Relaxed structures from a DFT study of the etch step (*Ge)3GeH + HCl(g) → (*Ge)2GeHCl + *GeH (HCl breaking the Ge-Ge back bond) on Ge(111), with one H on each top Ge atom

They can include metastable forms, forms that only their symmetry keeps from distorting, and reference structures, such as a clean host or a free molecule. Many lattices were held, and may come from another functional. Learned potentials proposed many of the starting structures, and made any amorphous part.

A slab (1 Cl, 54 Ge and 19 H atoms), relaxed in r2SCAN+rVV10 with the first 27 atoms held:
74
Lattice="11.9997 0 0 -5.9999 10.3921 0 0 0 25" pbc="T T F"
H 0 0 6
H 4 0 6
H 8 0 6
H -2 3.464 6
H 2 3.464 6
H 6 3.464 6
H -4 6.928 6
H 0 6.928 6
H 4 6.928 6
Ge 0 0 7.541
Ge 4 0 7.541
Ge 8 0 7.541
Ge -2 3.464 7.541
Ge 2 3.464 7.541
Ge 6 3.464 7.541
Ge -4 6.928 7.541
Ge 0 6.928 7.541
Ge 4 6.928 7.541
Ge 0 2.309 8.358
Ge 4 2.309 8.358
Ge 8 2.309 8.358
Ge -2 5.773 8.358
Ge 2 5.773 8.358
Ge 6 5.773 8.358
Ge -4 9.237 8.358
Ge 0 9.237 8.358
Ge 4 9.237 8.358
Ge -0.004 2.307 10.795
Ge 8.001 2.303 10.797
Ge 4.013 2.35 10.814
Ge -1.998 5.765 10.795
Ge 1.995 5.769 10.812
Ge 6.011 5.79 10.798
Ge 0.037 9.226 10.814
Ge 4.019 9.23 10.798
Ge -3.937 9.274 10.751
Ge 6.08 8.125 11.519
Ge 9.998 1.144 11.617
Ge 2.012 1.17 11.593
Ge 6 1.151 11.619
Ge -0.004 4.609 11.631
Ge 7.998 4.612 11.614
Ge -1.983 8.078 11.591
Ge 4.005 4.667 11.68
Ge 2.041 8.058 11.678
Ge 6.066 8.112 13.919
Ge 1.943 1.077 14.02
Ge -2.086 8.064 14.019
Ge 5.967 1.128 14.063
Ge 9.964 1.127 14.062
Ge 3.943 4.531 14.147
Ge -0.033 4.594 14.076
Ge 7.965 4.593 14.058
H 4.75 7.348 14.098
Ge 1.909 8.065 14.146
Ge 1.931 3.341 14.839
Ge -0.129 6.922 14.835
Ge 7.945 6.901 14.829
Ge 5.953 10.342 14.83
Ge -2.043 10.36 14.828
Ge 5.985 3.428 14.883
Ge 9.963 3.436 14.851
Ge 1.967 10.382 14.887
Ge 3.244 6.481 15.462
H 7.973 0.029 16.434
H 1.917 3.294 16.387
H 6.026 3.411 16.431
H 9.965 3.436 16.4
H -0.179 6.931 16.383
H 7.946 6.959 16.372
H 6.007 10.313 16.373
H -2.054 10.351 16.378
H 2.228 5.899 16.477
Cl 4.677 7.315 16.907

A slab (1 Cl, 54 Ge and 19 H atoms), relaxed in r2SCAN+rVV10 with the first 27 atoms held:
74
Lattice="11.9997 0 0 -5.9999 10.3921 0 0 0 25" pbc="T T F"
H 0 0 6
H 4 0 6
H 8 0 6
H -2 3.464 6
H 2 3.464 6
H 6 3.464 6
H -4 6.928 6
H 0 6.928 6
H 4 6.928 6
Ge 0 0 7.541
Ge 4 0 7.541
Ge 8 0 7.541
Ge -2 3.464 7.541
Ge 2 3.464 7.541
Ge 6 3.464 7.541
Ge -4 6.928 7.541
Ge 0 6.928 7.541
Ge 4 6.928 7.541
Ge 0 2.309 8.358
Ge 4 2.309 8.358
Ge 8 2.309 8.358
Ge -2 5.773 8.358
Ge 2 5.773 8.358
Ge 6 5.773 8.358
Ge -4 9.237 8.358
Ge 0 9.237 8.358
Ge 4 9.237 8.358
Ge 0.002 2.311 10.796
Ge 4 2.307 10.795
Ge 8 2.308 10.795
Ge -2.002 5.773 10.796
Ge 1.999 5.773 10.796
Ge 6.002 5.772 10.796
Ge -4.001 9.238 10.797
Ge 0 9.238 10.795
Ge 4.003 9.236 10.797
Ge 2.002 1.155 11.615
Ge 6.003 1.153 11.615
Ge 10.003 1.154 11.613
Ge 0 4.619 11.616
Ge 4.001 4.617 11.607
Ge 8.001 4.616 11.616
Ge -1.998 8.082 11.615
Ge 2.002 8.082 11.612
Ge 6.003 8.08 11.619
Ge 4.006 4.605 14.046
Ge 2.004 1.151 14.058
Ge 6.004 1.151 14.059
Ge 10.005 1.152 14.055
Ge 0.004 4.615 14.059
Ge 8.004 4.618 14.057
Ge -1.996 8.082 14.06
Ge 1.996 8.083 14.052
Ge 6.011 8.085 14.064
Ge 0.004 0.003 14.848
Ge -1.996 3.46 14.843
Ge 2.006 3.46 14.842
Ge 6.007 3.461 14.842
Ge -3.992 6.923 14.85
Ge 0.004 6.923 14.844
Ge 4.001 6.919 14.805
Ge -1.995 10.389 14.846
Ge 2.008 10.388 14.842
H 0.006 0.01 16.395
H -1.992 3.458 16.393
H 2.019 3.464 16.391
H 6.001 3.465 16.393
H -3.983 6.914 16.397
H 0.015 6.927 16.393
H 3.97 6.893 16.36
H -1.992 10.39 16.396
H 2.015 10.381 16.393
H 5.142 7.573 17.575
Cl 5.886 8.011 18.53

A slab (1 Cl, 54 Ge and 19 H atoms), relaxed in r2SCAN+rVV10 with the first 27 atoms held:
74
Lattice="11.9997 0 0 -5.9999 10.3921 0 0 0 25" pbc="T T F"
H 0 0 6
H 4 0 6
H 8 0 6
H -2 3.464 6
H 2 3.464 6
H 6 3.464 6
H -4 6.928 6
H 0 6.928 6
H 4 6.928 6
Ge 0 0 7.541
Ge 4 0 7.541
Ge 8 0 7.541
Ge -2 3.464 7.541
Ge 2 3.464 7.541
Ge 6 3.464 7.541
Ge -4 6.928 7.541
Ge 0 6.928 7.541
Ge 4 6.928 7.541
Ge 0 2.309 8.358
Ge 4 2.309 8.358
Ge 8 2.309 8.358
Ge -2 5.773 8.358
Ge 2 5.773 8.358
Ge 6 5.773 8.358
Ge -4 9.237 8.358
Ge 0 9.237 8.358
Ge 4 9.237 8.358
Ge 0.014 2.313 10.797
Ge 4.012 2.31 10.793
Ge 8.014 2.311 10.796
Ge -1.986 5.779 10.796
Ge 2.011 5.779 10.796
Ge 6.016 5.777 10.795
Ge -3.985 9.244 10.796
Ge 0.012 9.243 10.796
Ge 4.014 9.242 10.797
Ge 2.016 1.159 11.618
Ge 6.014 1.159 11.613
Ge 10.016 1.158 11.618
Ge 0.014 4.622 11.616
Ge 4.014 4.62 11.602
Ge 8.017 4.62 11.611
Ge -1.985 8.087 11.619
Ge 2.014 8.088 11.614
Ge 6.016 8.087 11.611
Ge 4.014 4.605 14.04
Ge 2.016 1.154 14.061
Ge 6.016 1.154 14.055
Ge 10.015 1.152 14.063
Ge 0.012 4.619 14.06
Ge 8.016 4.619 14.054
Ge -1.987 8.087 14.064
Ge 2.004 8.087 14.056
Ge 6.019 8.087 14.053
Ge 0.018 0 14.847
Ge 4.018 0.004 14.849
Ge 8.014 0 14.846
Ge -1.985 3.462 14.846
Ge 2.015 3.465 14.842
Ge 6.017 3.465 14.834
Ge -3.986 6.926 14.841
Ge 0.012 6.926 14.849
Ge 4.013 6.919 14.798
H 4.02 0.003 16.399
H -1.987 3.463 16.396
H 2.027 3.469 16.392
H 6.008 3.468 16.384
H -3.992 6.925 16.392
H 0.02 6.927 16.399
H 4.012 6.874 16.353
H -5.973 10.386 16.395
H 2 10.391 16.393
H 3.944 8.178 17.598
Cl 3.936 9.069 18.528

A slab (1 Cl, 54 Ge and 19 H atoms), relaxed in r2SCAN+rVV10 with the first 27 atoms held:
74
Lattice="11.9997 0 0 -5.9999 10.3921 0 0 0 25" pbc="T T F"
H 0 0 6
H 4 0 6
H 8 0 6
H -2 3.464 6
H 2 3.464 6
H 6 3.464 6
H -4 6.928 6
H 0 6.928 6
H 4 6.928 6
Ge 0 0 7.541
Ge 4 0 7.541
Ge 8 0 7.541
Ge -2 3.464 7.541
Ge 2 3.464 7.541
Ge 6 3.464 7.541
Ge -4 6.928 7.541
Ge 0 6.928 7.541
Ge 4 6.928 7.541
Ge 0 2.309 8.358
Ge 4 2.309 8.358
Ge 8 2.309 8.358
Ge -2 5.773 8.358
Ge 2 5.773 8.358
Ge 6 5.773 8.358
Ge -4 9.237 8.358
Ge 0 9.237 8.358
Ge 4 9.237 8.358
Ge 0.01 2.302 10.797
Ge 4.009 2.302 10.793
Ge 8.013 2.3 10.796
Ge -1.987 5.766 10.796
Ge 2.011 5.764 10.796
Ge 6.014 5.764 10.796
Ge -3.987 9.23 10.797
Ge 0.014 9.228 10.797
Ge 4.016 9.227 10.797
Ge 2.012 1.147 11.615
Ge 6.01 1.147 11.609
Ge 10.013 1.143 11.617
Ge 0.012 4.609 11.617
Ge 4.013 4.61 11.611
Ge 8.014 4.609 11.614
Ge -1.986 8.074 11.615
Ge 2.016 8.073 11.615
Ge 6.016 8.072 11.617
Ge 4.003 4.61 14.05
Ge 2.003 1.145 14.056
Ge 10.011 1.144 14.063
Ge 5.992 1.15 14.052
Ge 0.005 4.606 14.062
Ge 8.003 4.608 14.056
Ge -1.996 8.072 14.057
Ge 2.008 8.059 14.058
Ge 6.003 8.071 14.059
Ge 2.008 3.454 14.844
Ge 6.001 3.457 14.84
Ge 10.002 3.453 14.845
Ge 0.004 6.915 14.844
Ge 4.01 6.91 14.847
Ge 8.003 6.917 14.841
Ge -5.99 10.378 14.847
Ge -1.999 10.38 14.844
Ge 1.997 10.379 14.812
H 7.959 0.007 16.374
H 2.015 3.455 16.393
H 6 3.454 16.39
H 10.003 3.451 16.396
H -3.994 6.916 16.39
H 0.01 6.919 16.394
H 4.007 6.897 16.387
H -5.979 10.387 16.394
H -1.993 10.384 16.394
H 3.086 9.767 17.586
Cl 3.872 9.318 18.504

A slab (1 Cl, 54 Ge and 19 H atoms), relaxed in r2SCAN+rVV10 with the first 27 atoms held:
74
Lattice="11.9997 0 0 -5.9999 10.3921 0 0 0 25" pbc="T T F"
H 0 0 6
H 4 0 6
H 8 0 6
H -2 3.464 6
H 2 3.464 6
H 6 3.464 6
H -4 6.928 6
H 0 6.928 6
H 4 6.928 6
Ge 0 0 7.541
Ge 4 0 7.541
Ge 8 0 7.541
Ge -2 3.464 7.541
Ge 2 3.464 7.541
Ge 6 3.464 7.541
Ge -4 6.928 7.541
Ge 0 6.928 7.541
Ge 4 6.928 7.541
Ge 0 2.309 8.358
Ge 4 2.309 8.358
Ge 8 2.309 8.358
Ge -2 5.773 8.358
Ge 2 5.773 8.358
Ge 6 5.773 8.358
Ge -4 9.237 8.358
Ge 0 9.237 8.358
Ge 4 9.237 8.358
Ge 4.001 2.239 10.75
Ge 0 2.316 10.795
Ge 8.006 2.316 10.795
Ge -2 5.777 10.797
Ge 2.014 5.762 10.797
Ge 5.988 5.757 10.798
Ge -4.026 9.208 10.813
Ge 0.028 9.212 10.813
Ge 4.003 9.246 10.812
Ge 4.001 4.529 11.518
Ge 1.995 1.14 11.591
Ge 6.013 1.143 11.591
Ge 10.005 1.167 11.63
Ge 0.006 4.628 11.615
Ge 8 4.626 11.617
Ge -1.997 8.085 11.622
Ge 2.043 8.062 11.675
Ge 5.963 8.056 11.679
Ge 4.009 4.546 13.918
Ge 2.042 1.246 14.018
Ge 5.975 1.239 14.019
Ge 10.006 1.199 14.075
Ge 0.007 4.666 14.06
Ge 8.005 4.664 14.063
H 4.014 6.068 14.09
Ge -1.991 8.126 14.068
Ge 1.974 8.172 14.142
Ge 6.051 8.177 14.145
Ge 0.073 0.124 14.834
Ge 4.007 0.056 14.831
Ge 7.945 0.116 14.835
Ge 2.02 3.533 14.829
Ge 5.997 3.524 14.83
Ge -1.992 3.513 14.853
Ge -3.973 6.962 14.889
Ge -0.003 6.964 14.886
Ge 4.012 7.802 15.457
H 4.01 0.072 16.381
H 0.107 0.161 16.383
H 7.912 0.154 16.383
H -1.988 3.511 16.403
H 2.073 3.499 16.373
H 5.945 3.492 16.374
H -3.94 6.935 16.437
H -0.033 6.937 16.433
H 4.007 8.969 16.476
Cl 4.014 6.139 16.898

A slab (1 Cl, 54 Ge and 19 H atoms), relaxed in r2SCAN+rVV10 with the first 27 atoms held:
74
Lattice="11.9997 0 0 -5.9999 10.3921 0 0 0 25" pbc="T T F"
H 0 0 6
H 4 0 6
H 8 0 6
H -2 3.464 6
H 2 3.464 6
H 6 3.464 6
H -4 6.928 6
H 0 6.928 6
H 4 6.928 6
Ge 0 0 7.541
Ge 4 0 7.541
Ge 8 0 7.541
Ge -2 3.464 7.541
Ge 2 3.464 7.541
Ge 6 3.464 7.541
Ge -4 6.928 7.541
Ge 0 6.928 7.541
Ge 4 6.928 7.541
Ge 0 2.309 8.358
Ge 4 2.309 8.358
Ge 8 2.309 8.358
Ge -2 5.773 8.358
Ge 2 5.773 8.358
Ge 6 5.773 8.358
Ge -4 9.237 8.358
Ge 0 9.237 8.358
Ge 4 9.237 8.358
Ge 0.013 2.302 10.798
Ge 3.999 2.34 10.814
Ge 8.016 2.306 10.796
Ge -1.983 5.762 10.795
Ge 2.004 5.786 10.798
Ge 6.02 5.768 10.812
Ge -4.024 9.227 10.815
Ge 3.99 9.229 10.799
Ge -0.048 9.27 10.753
Ge 1.935 8.12 11.522
Ge 2.015 1.15 11.624
Ge 10.017 1.143 11.618
Ge 6.007 1.165 11.597
Ge 0.022 4.609 11.619
Ge 8.024 4.609 11.63
Ge -2.001 8.076 11.59
Ge 4.014 4.658 11.672
Ge 5.974 8.059 11.677
Ge 1.946 8.116 13.923
Ge 6.076 1.078 14.026
Ge -1.894 8.058 14.019
Ge 2.057 1.128 14.069
Ge 10.057 1.123 14.065
Ge 4.076 4.534 14.14
Ge 0.055 4.588 14.065
Ge 8.053 4.59 14.076
H 3.264 7.356 14.107
Ge 6.114 8.065 14.144
Ge 6.087 3.344 14.84
Ge -3.849 6.916 14.837
Ge 0.076 6.897 14.833
Ge 2.069 10.344 14.834
Ge -1.932 10.353 14.833
Ge -1.943 3.432 14.856
Ge 2.041 3.428 14.889
Ge -5.941 10.381 14.889
Ge 4.767 6.486 15.451
H 0.051 0.028 16.438
H 6.104 3.3 16.389
H -1.942 3.433 16.406
H 2.005 3.413 16.437
H -3.8 6.925 16.386
H 0.073 6.958 16.376
H -1.922 10.343 16.383
H 2.018 10.31 16.378
H 5.78 5.901 16.468
Cl 3.329 7.307 16.901
